Relaxed structures: P-3m1 Er2O2Se(01-11) on P-3m1 AgScSe2(10-12)

4 cells of Er2O2Se(01-11) on 3 of AgScSe2(10-12), with [10-1-1] along [10-1-1]; the film is strained by +0.9% and −3.3% in the plane and +1.0% along its normal. The learned potential PET-MAD placed the film on the substrate, for up to three pairs of terminations. DFT then relaxed up to 6 Å on each side of the interface, with the rest of the substrate held and the rest of the film rigid, and the same atoms of each slab alone.

The interface (30 Ag, 56 Er, 56 O, 30 Sc and 88 Se atoms), relaxed in r2SCAN+rVV10:
260
Lattice="0 9.4193 0 -11.6552 0 0 0 0 57.6" pbc="T T F"
Se -9.713 3.783 7.071
Se -5.828 3.783 7.071
Se -1.943 3.783 7.071
Se -9.712 0.106 7.428
Se -5.827 0.106 7.428
Se -1.942 0.106 7.428
Sc -7.772 1.993 7.532
Sc -3.887 1.993 7.532
Sc -0.002 1.993 7.532
Ag -9.718 6.944 7.758
Ag -5.833 6.944 7.758
Ag -1.948 6.944 7.758
Se -7.772 6.162 9.452
Se -3.887 6.162 9.452
Se -0.002 6.162 9.452
Ag -7.777 9.019 9.57
Ag -3.891 9.019 9.57
Ag -0.006 9.019 9.57
Sc -9.714 4.293 9.686
Sc -5.83 4.293 9.686
Sc -1.944 4.293 9.686
Se -11.654 2.423 10.095
Se -7.769 2.423 10.095
Se -3.884 2.423 10.095
Se -9.713 8.6 11.774
Se -5.828 8.6 11.774
Se -1.942 8.6 11.774
Ag -9.713 2.013 12.088
Ag -5.828 2.013 12.088
Ag -1.942 2.013 12.088
Sc -7.77 6.723 12.088
Sc -3.885 6.723 12.088
Sc 0 6.723 12.088
Se -9.713 4.845 12.402
Se -5.828 4.845 12.402
Se -1.942 4.845 12.402
Se -7.77 1.584 14.129
Se -3.885 1.584 14.129
Se 0 1.584 14.129
Ag -7.77 4.417 14.442
Ag -3.885 4.417 14.442
Ag 0 4.417 14.442
Sc -9.713 9.126 14.442
Sc -5.828 9.126 14.442
Sc -1.942 9.126 14.442
Se -7.77 7.249 14.756
Se -3.885 7.249 14.756
Se 0 7.249 14.756
Se -9.713 3.988 16.483
Se -5.828 3.988 16.483
Se -1.942 3.988 16.483
Sc -7.77 2.111 16.797
Sc -3.885 2.111 16.797
Sc 0 2.111 16.797
Ag -9.713 6.82 16.797
Ag -5.828 6.82 16.797
Ag -1.942 6.82 16.797
Se -9.713 0.233 17.11
Se -5.828 0.233 17.11
Se -1.942 0.233 17.11
Se -7.77 6.391 18.837
Se -3.885 6.391 18.837
Se 0 6.391 18.837
Sc -9.713 4.514 19.151
Sc -5.828 4.514 19.151
Sc -1.942 4.514 19.151
Ag -7.77 9.224 19.151
Ag -3.885 9.224 19.151
Ag 0 9.224 19.151
Se -7.77 2.637 19.465
Se -3.885 2.637 19.465
Se 0 2.637 19.465
Se -9.713 8.795 21.192
Se -5.828 8.795 21.192
Se -1.942 8.795 21.192
Ag -9.713 2.208 21.505
Ag -5.828 2.208 21.505
Ag -1.942 2.208 21.505
Sc -7.77 6.918 21.505
Sc -3.885 6.918 21.505
Sc 0 6.918 21.505
Se -9.713 5.041 21.819
Se -5.828 5.041 21.819
Se -1.942 5.041 21.819
Se -7.77 1.78 23.546
Se -3.885 1.78 23.546
Se 0 1.78 23.546
Ag -7.77 4.612 23.86
Ag -3.885 4.612 23.86
Ag 0 4.612 23.86
Sc -9.713 9.322 23.86
Sc -5.828 9.322 23.86
Sc -1.942 9.322 23.86
Se -7.78 7.449 24.186
Se -3.887 7.454 24.183
Se -0.009 7.459 24.175
Se -5.82 4.202 25.772
Se -9.695 4.203 25.87
Se -1.945 4.197 25.873
Sc -7.783 2.287 26.188
Sc -3.845 2.32 26.196
Sc -0.019 2.372 26.203
Ag -9.737 7.01 26.279
Ag -1.923 6.981 26.308
Ag -5.935 7.13 26.335
Se -9.711 0.439 26.54
Se -1.951 0.451 26.547
Se -5.793 0.459 26.561
Sc -5.802 4.716 28.258
Se -11.556 6.568 28.332
Se -3.833 6.641 28.354
Ag -0.032 9.237 28.417
Sc -9.607 4.75 28.513
Se -7.623 6.613 28.5
Ag -7.811 9.353 28.517
Sc -1.984 4.752 28.668
Ag -3.594 9.341 28.735
Se -0.011 2.847 28.829
Se -7.748 2.874 28.76
Se -3.939 2.914 28.835
O -2.137 4.861 30.72
O -8.031 0.063 30.914
O -5.157 7.231 31.197
Se -3.182 0.349 31.384
Se -9.058 5.09 31.413
Er -3.109 6.791 31.53
O -10.829 2.557 31.566
Er -8.82 2.019 31.662
Er -0.149 4.428 31.669
Se -0.328 7.49 31.669
Er -6.018 9.119 31.668
Se -6.116 2.725 31.762
Er -3.402 3.282 31.776
Er -9.222 7.971 31.927
Er -6.319 5.675 32.021
Er -0.44 0.968 32.059
O -4.185 5.163 32.603
O -10.006 0.402 32.731
O -1.473 2.915 32.664
O -7.242 7.564 32.737
O -5.72 0.114 33.823
O -11.569 4.86 33.822
O -2.835 7.207 33.775
O -8.621 2.49 33.856
Er -0.778 6.805 34.54
Er -6.576 2.071 34.571
Er -9.533 4.404 34.558
Er -3.695 9.117 34.56
Se -0.944 0.331 34.717
Se -3.847 2.633 34.685
Se -6.764 5.023 34.712
Se -9.685 7.332 34.719
Er -1.122 3.277 34.833
Er -3.988 5.601 34.795
Er -9.812 0.896 34.851
Er -6.93 7.961 34.871
O -7.775 0.474 35.583
O -10.717 2.844 35.568
O -1.968 5.211 35.562
O -4.862 7.536 35.572
O -3.447 0.094 36.781
O -6.361 2.449 36.781
O -9.274 4.804 36.781
O -0.533 7.159 36.781
Er -4.303 2.024 37.536
Er -7.217 4.379 37.536
Er -10.131 6.733 37.536
Er -1.39 9.088 37.536
Se -10.311 0.27 37.654
Se -1.569 2.624 37.654
Se -4.483 4.979 37.654
Se -7.397 7.334 37.654
Er -7.576 0.87 37.772
Er -10.49 3.225 37.772
Er -1.748 5.579 37.772
Er -4.662 7.934 37.772
O -5.521 0.445 38.529
O -8.435 2.8 38.529
O -11.349 5.154 38.529
O -2.607 7.509 38.529
O -1.155 0.042 39.744
O -4.068 2.397 39.744
O -6.982 4.752 39.744
O -9.896 7.106 39.744
Er -2.011 1.972 40.499
Er -4.925 4.326 40.499
Er -7.839 6.681 40.499
Er -10.753 9.036 40.499
Se -8.019 0.217 40.617
Se -10.932 2.572 40.617
Se -2.191 4.927 40.617
Se -5.105 7.282 40.617
Er -5.284 0.818 40.735
Er -8.197 3.172 40.735
Er -11.111 5.527 40.735
Er -2.37 7.882 40.735
O -3.229 0.392 41.491
O -6.143 2.747 41.491
O -9.056 5.102 41.491
O -0.315 7.457 41.491
O -1.776 2.345 42.706
O -4.69 4.699 42.706
O -7.604 7.054 42.706
O -10.518 9.409 42.706
Er -11.374 1.919 43.462
Er -2.633 4.274 43.462
Er -5.547 6.629 43.462
Er -8.46 8.984 43.462
Se -5.726 0.165 43.58
Se -8.64 2.52 43.58
Se -11.554 4.875 43.58
Se -2.813 7.23 43.58
Er -2.991 0.765 43.697
Er -5.905 3.12 43.697
Er -8.819 5.475 43.697
Er -0.078 7.83 43.697
O -0.937 0.34 44.454
O -3.85 2.695 44.454
O -6.764 5.05 44.454
O -9.678 7.405 44.454
O -11.173 2.302 45.707
O -2.432 4.657 45.707
O -5.346 7.011 45.707
O -8.26 9.366 45.707
Er -9.112 1.901 46.441
Er -0.371 4.256 46.441
Er -3.284 6.61 46.441
Er -6.198 8.965 46.441
Se -3.44 0.15 46.564
Se -6.354 2.505 46.564
Se -9.268 4.859 46.564
Se -0.526 7.214 46.564
Er -0.699 0.717 46.758
Er -3.613 3.072 46.758
Er -6.527 5.427 46.758
Er -9.441 7.782 46.758
O -10.304 0.305 47.534
O -1.562 2.66 47.534
O -4.476 5.015 47.534
O -7.39 7.37 47.534
O -8.845 2.338 48.603
O -0.104 4.693 48.603
O -3.018 7.048 48.603
O -5.931 9.403 48.603
Er -6.798 1.904 49.361
Er -9.711 4.259 49.361
Er -0.97 6.614 49.361
Er -3.884 8.968 49.361
Er -10.022 0.782 49.745
Er -1.28 3.137 49.745
Er -4.194 5.492 49.745
Er -7.108 7.847 49.745
Se -1.162 0.091 49.902
Se -4.076 2.445 49.902
Se -6.99 4.8 49.902
Se -9.904 7.155 49.902
O -7.96 0.388 50.372
O -10.874 2.743 50.372
O -2.132 5.098 50.372
O -5.046 7.453 50.372

The strained slab of P-3m1 Er2O2Se(01-11) alone (56 Er, 56 O and 28 Se atoms), relaxed in r2SCAN+rVV10:
140
Lattice="0 9.4193 0 -11.6552 0 0 0 0 33.6" pbc="T T F"
O -8.068 0.066 7.213
O -10.982 2.421 7.213
O -2.24 4.776 7.213
O -5.154 7.13 7.213
Se -3.221 0.351 7.656
Se -6.135 2.706 7.655
Se -9.049 5.061 7.656
Se -0.307 7.416 7.655
Er -8.938 2 7.808
Er -0.197 4.355 7.808
Er -3.111 6.71 7.808
Er -6.025 9.065 7.808
Er -0.493 0.901 8.177
Er -3.407 3.256 8.177
Er -6.321 5.61 8.177
Er -9.235 7.965 8.177
O -10.11 0.456 8.913
O -1.368 2.81 8.913
O -4.282 5.165 8.913
O -7.196 7.52 8.913
O -5.737 0.122 9.979
O -8.651 2.477 9.979
O -11.565 4.831 9.979
O -2.824 7.186 9.979
Er -6.604 2.063 10.713
Er -9.518 4.418 10.713
Er -0.776 6.773 10.713
Er -3.69 9.127 10.713
Se -0.946 0.284 10.911
Se -3.86 2.639 10.911
Se -6.774 4.994 10.911
Se -9.688 7.349 10.911
Er -9.836 0.898 11.036
Er -1.095 3.252 11.036
Er -4.009 5.607 11.036
Er -6.923 7.962 11.036
O -10.698 2.84 11.75
O -4.87 7.55 11.75
O -7.784 0.486 11.75
O -1.957 5.195 11.75
O -3.45 0.088 12.966
O -6.364 2.443 12.966
O -9.278 4.797 12.966
O -0.536 7.152 12.966
Er -4.307 2.017 13.721
Er -7.221 4.372 13.721
Er -10.134 6.727 13.721
Er -1.393 9.082 13.721
Se -10.314 0.263 13.84
Se -1.573 2.618 13.84
Se -4.487 4.973 13.84
Se -7.401 7.328 13.84
Er -7.579 0.863 13.957
Er -10.493 3.218 13.957
Er -1.752 5.573 13.957
Er -4.665 7.928 13.957
O -5.524 0.438 14.714
O -8.438 2.793 14.714
O -11.352 5.148 14.714
O -2.611 7.503 14.714
O -1.158 0.035 15.929
O -4.072 2.39 15.929
O -6.986 4.745 15.929
O -9.899 7.1 15.929
Er -2.015 1.965 16.684
Er -4.928 4.32 16.684
Er -7.842 6.674 16.684
Er -10.756 9.029 16.684
Se -8.022 0.211 16.803
Se -10.936 2.566 16.803
Se -2.195 4.92 16.803
Se -5.108 7.275 16.803
Er -5.287 0.811 16.92
Er -8.201 3.166 16.92
Er -11.115 5.521 16.92
Er -2.373 7.875 16.92
O -3.232 0.386 17.677
O -6.146 2.741 17.677
O -9.06 5.095 17.677
O -0.318 7.45 17.677
O -1.779 2.338 18.892
O -4.693 4.693 18.892
O -7.607 7.048 18.892
O -10.521 9.402 18.892
Er -11.378 1.913 19.647
Er -2.636 4.267 19.647
Er -5.55 6.622 19.647
Er -8.464 8.977 19.647
Se -5.73 0.159 19.765
Se -8.644 2.513 19.765
Se -11.557 4.868 19.765
Se -2.816 7.223 19.765
Er -2.995 0.759 19.883
Er -5.909 3.114 19.883
Er -8.822 5.468 19.883
Er -0.081 7.823 19.883
O -0.94 0.334 20.64
O -3.854 2.688 20.64
O -6.768 5.043 20.64
O -9.681 7.398 20.64
O -11.177 2.295 21.893
O -2.435 4.65 21.893
O -5.349 7.005 21.893
O -8.263 9.36 21.893
Er -9.115 1.894 22.626
Er -0.374 4.249 22.626
Er -3.288 6.604 22.626
Er -6.202 8.959 22.626
Se -3.443 0.143 22.75
Se -6.357 2.498 22.75
Se -9.271 4.853 22.75
Se -0.53 7.207 22.75
Er -0.703 0.711 22.943
Er -3.616 3.066 22.943
Er -6.53 5.42 22.943
Er -9.444 7.775 22.943
O -10.307 0.298 23.72
O -1.566 2.653 23.72
O -4.479 5.008 23.72
O -7.393 7.363 23.72
O -8.849 2.332 24.789
O -0.107 4.686 24.789
O -3.021 7.041 24.789
O -5.935 9.396 24.789
Er -6.801 1.897 25.546
Er -9.715 4.252 25.546
Er -0.973 6.607 25.546
Er -3.887 8.962 25.546
Er -10.025 0.775 25.93
Er -1.284 3.13 25.93
Er -4.198 5.485 25.93
Er -7.112 7.84 25.93
Se -1.166 0.084 26.088
Se -4.08 2.439 26.088
Se -6.993 4.794 26.088
Se -9.907 7.148 26.088
O -7.963 0.381 26.558
O -10.877 2.736 26.558
O -2.136 5.091 26.558
O -5.049 7.446 26.558
